Relaxed crystal structures

LiCa4In3 (R-3m), relaxed in r2SCAN:
{"group": "R-3m", "cell": {"a": 5.443, "c": 26.748}, "sites": [["Li", "3a", 0, 0, 0], ["Ca", "6c", 0, 0, 0.1267], ["Ca", "6c", 0, 0, 0.3769], ["In", "3b", 0, 0, 0.5], ["In", "6c", 0, 0, 0.2535]]}

LiCa4In3 (Im-3m), relaxed in r2SCAN:
{"group": "Im-3m", "cell": {"a": 7.686}, "sites": [["Li", "2a", 0, 0, 0], ["In", "6b", 0, 0.5, 0.5], ["Ca", "8c", 0.25, 0.25, 0.25]]}

LiCa4In3 (R32), relaxed in r2SCAN:
{"group": "R32", "cell": {"a": 10.899, "c": 6.594}, "sites": [["Li", "3a", 0, 0, 0], ["Ca", "3b", 0, 0, 0.5], ["Ca", "9e", 0.4871, 0, 0.5], ["In", "9d", 0.5235, 0, 0]]}

CeIrGe3 (I4mm), relaxed in r2SCAN:
{"group": "I4mm", "cell": {"a": 4.419, "c": 10.062}, "sites": [["Ce", "2a", 0, 0, 0], ["Ir", "2a", 0, 0, 0.3387], ["Ge", "2a", 0, 0, 0.5767], ["Ge", "4b", 0, 0.5, 0.2346]]}
